Relaxed surfaces of Ca7Sb3O2 (Cmmm)

Miller indices refer to the conventional cell with roughly a = 4.8 Å, b = 25.7 Å, c = 4.6 Å. A slab's termination, or an adsorbate's site, needn't be the most stable one. Unless it was free, the lattice is the bulk crystal's, which may come from another functional.

A (010) slab (7 Ca, 2 O and 3 Sb atoms), relaxed in r2SCAN+rVV10:
12
Lattice="4.6005 0 0 0 4.7733 0 0 0 25.2695" pbc="T T F"
Ca 0 0 7.627
Sb 2.3 2.387 7.944
O 0 0 10.243
Ca 2.3 0 10.193
Ca 0 2.387 10.208
Ca 0 0 12.635
Sb 2.3 2.387 12.635
O 0 0 15.026
Ca 2.3 0 15.077
Ca 0 2.387 15.062
Sb 2.3 2.387 17.326
Ca 0 0 17.642
